Relaxed structures: TaW3Mo8

Films of TaW3Mo8 with (001) faces were cut to different thicknesses. Each has the bulk's composition, and bare surfaces. Indices refer to the conventional cell of the ordered crystal (Immm). On the tetragonal axes of the simpler crystal in which Ta and W aren't told apart, (001) is of the type {001}. The in-plane lattice was held at the bulk's, and all atoms relaxed.

TaW3Mo8 (Immm), relaxed in PBEsol:
{"group": "Immm", "cell": {"a": 4.451, "b": 8.895, "c": 9.446}, "sites": [["Mo", "4i", 0, 0, 0.3333], ["Mo", "4j", 0, 0.5, 0.3311], ["Mo", "8l", 0, 0.2517, 0.1675], ["Ta", "2a", 0, 0, 0], ["W", "2d", 0, 0.5, 0], ["W", "4h", 0, 0.2493, 0.5]]}

TaW3Mo8 (Immm), relaxed in r2SCAN+SOC:
{"group": "Immm", "cell": {"a": 4.477, "b": 8.951, "c": 9.502}, "sites": [["Mo", "4i", 0, 0, 0.3333], ["Mo", "4j", 0, 0.5, 0.331], ["Mo", "8l", 0, 0.2518, 0.1675], ["Ta", "2a", 0, 0, 0], ["W", "2d", 0, 0.5, 0], ["W", "4h", 0, 0.2494, 0.5]]}

The (001) surface of TaW3Mo8 (Immm), 4.7 Å film, relaxed in r2SCAN:
12
Lattice="8.9499 0 0 0 4.4775 0 0 0 16.1901" pbc="T T F"
Mo 0 0 6.613
Mo 2.028 2.239 6.609
Mo 6.921 2.239 6.609
Mo 4.475 0 6.655
W 2.239 0 8.095
W 6.71 0 8.095
W 0 2.239 8.095
Ta 4.475 2.239 8.095
Mo 4.475 0 9.535
Mo 0 0 9.577
Mo 2.028 2.239 9.581
Mo 6.921 2.239 9.581

The (001) surface of TaW3Mo8 (Immm), 4.7 Å film, relaxed in PBEsol:
12
Lattice="8.8948 0 0 0 4.4507 0 0 0 16.1901" pbc="T T F"
Mo 0 0 6.633
Mo 4.447 0 6.647
Mo 2.089 2.225 6.632
Mo 6.806 2.225 6.632
W 2.229 0 8.095
W 6.666 0 8.095
W 0 2.225 8.095
Ta 4.447 2.225 8.095
Mo 4.447 0 9.543
Mo 0 0 9.557
Mo 2.089 2.225 9.558
Mo 6.806 2.225 9.558

The (001) surface of TaW3Mo8 (Immm), 9.4 Å film, relaxed in r2SCAN:
24
Lattice="8.9499 0 0 0 4.4775 0 0 0 20.913" pbc="T T F"
Mo 0 0 6.635
Mo 4.475 0 6.62
Mo 1.92 2.239 6.607
Mo 7.03 2.239 6.607
W 2.258 0 8.03
W 6.692 0 8.03
Ta 4.475 2.239 7.984
W 0 2.239 8.147
Mo 0 0 9.744
Mo 4.475 0 9.683
Mo 2.241 2.239 9.705
Mo 6.709 2.239 9.705
Mo 2.234 0 11.208
Mo 6.716 0 11.208
Mo 0 2.239 11.23
Mo 4.475 2.239 11.169
W 4.475 0 12.766
Ta 0 0 12.929
W 2.217 2.239 12.883
W 6.733 2.239 12.883
Mo 2.555 0 14.306
Mo 6.395 0 14.306
Mo 0 2.239 14.293
Mo 4.475 2.239 14.278

The (001) surface of TaW3Mo8 (Immm), 9.4 Å film, relaxed in PBEsol:
24
Lattice="8.8948 0 0 0 4.4507 0 0 0 20.913" pbc="T T F"
Mo 4.447 0 6.65
Mo 1.997 2.225 6.641
Mo 6.897 2.225 6.641
Mo 0 0 6.671
Ta 4.447 2.225 8.023
W 2.239 0 8.054
W 6.655 0 8.054
W 0 2.225 8.129
Mo 0 0 9.723
Mo 4.447 0 9.69
Mo 2.222 2.225 9.705
Mo 6.672 2.225 9.705
Mo 2.225 0 11.208
Mo 6.67 0 11.208
Mo 0 2.225 11.223
Mo 4.447 2.225 11.19
W 4.447 0 12.784
Ta 0 0 12.89
W 2.208 2.225 12.859
W 6.687 2.225 12.859
Mo 4.447 2.225 14.242
Mo 2.45 0 14.272
Mo 6.445 0 14.272
Mo 0 2.225 14.263

The (001) surface of TaW3Mo8 (Immm), 14.2 Å film, relaxed in r2SCAN:
36
Lattice="8.9499 0 0 0 4.4775 0 0 0 25.636" pbc="T T F"
Mo 0 0 6.598
Mo 4.475 0 6.611
Mo 1.89 2.239 6.571
Mo 7.06 2.239 6.571
W 2.261 0 8.016
W 6.689 0 8.016
Ta 4.475 2.239 7.982
W 0 2.239 8.139
Mo 0 0 9.695
Mo 4.475 0 9.686
Mo 2.247 2.239 9.672
Mo 6.703 2.239 9.672
Mo 2.267 0 11.219
Mo 6.683 0 11.219
Mo 0 2.239 11.225
Mo 4.475 2.239 11.214
Ta 0 0 12.818
W 4.475 0 12.818
W 2.243 2.239 12.818
W 6.707 2.239 12.818
Mo 2.267 0 14.417
Mo 6.683 0 14.417
Mo 0 2.239 14.411
Mo 4.475 2.239 14.422
Mo 0 0 15.941
Mo 4.475 0 15.95
Mo 2.247 2.239 15.964
Mo 6.703 2.239 15.964
W 0 2.239 17.497
W 2.261 0 17.62
W 6.689 0 17.62
Ta 4.475 2.239 17.654
Mo 0 0 19.038
Mo 4.475 0 19.025
Mo 1.89 2.239 19.065
Mo 7.06 2.239 19.065

The (001) surface of TaW3Mo8 (Immm), 14.2 Å film, relaxed in PBEsol:
36
Lattice="8.8948 0 0 0 4.4507 0 0 0 25.636" pbc="T T F"
Mo 1.956 2.225 6.628
Mo 6.938 2.225 6.628
Mo 0 0 6.657
Mo 4.447 0 6.66
Ta 4.447 2.225 8.027
W 2.241 0 8.056
W 6.654 0 8.056
W 0 2.225 8.144
Mo 0 0 9.708
Mo 4.447 0 9.698
Mo 2.23 2.225 9.693
Mo 6.664 2.225 9.693
Mo 2.249 0 11.233
Mo 6.646 0 11.233
Mo 0 2.225 11.237
Mo 4.447 2.225 11.234
Ta 0 0 12.818
W 4.447 0 12.818
W 2.23 2.225 12.818
W 6.665 2.225 12.818
Mo 2.249 0 14.403
Mo 6.646 0 14.403
Mo 0 2.225 14.399
Mo 4.447 2.225 14.402
Mo 0 0 15.928
Mo 4.447 0 15.938
Mo 2.23 2.225 15.943
Mo 6.664 2.225 15.943
W 0 2.225 17.492
W 2.241 0 17.58
W 6.654 0 17.58
Ta 4.447 2.225 17.609
Mo 0 0 18.979
Mo 4.447 0 18.976
Mo 1.956 2.225 19.008
Mo 6.938 2.225 19.008

The (001) surface of TaW3Mo8 (Immm), 14.2 Å film, relaxed in r2SCAN+SOC:
36
Lattice="8.9511 0 0 0 4.4769 0 0 0 25.636" pbc="T T F"
Mo 0 0 6.599
Mo 4.476 0 6.611
Mo 1.901 2.238 6.574
Mo 7.05 2.238 6.574
W 2.26 0 8.017
W 6.691 0 8.017
Ta 4.476 2.238 7.984
W 0 2.238 8.136
Mo 0 0 9.693
Mo 4.476 0 9.685
Mo 2.246 2.238 9.672
Mo 6.705 2.238 9.672
Mo 2.266 0 11.218
Mo 6.685 0 11.218
Mo 0 2.238 11.224
Mo 4.476 2.238 11.215
Ta 0 0 12.818
W 4.476 0 12.818
W 2.243 2.238 12.818
W 6.708 2.238 12.818
Mo 2.266 0 14.418
Mo 6.685 0 14.418
Mo 0 2.238 14.412
Mo 4.476 2.238 14.421
Mo 0 0 15.943
Mo 4.476 0 15.951
Mo 2.246 2.238 15.964
Mo 6.705 2.238 15.964
W 0 2.238 17.5
W 2.26 0 17.619
W 6.691 0 17.619
Ta 4.476 2.238 17.652
Mo 0 0 19.037
Mo 4.476 0 19.025
Mo 1.901 2.238 19.062
Mo 7.05 2.238 19.062
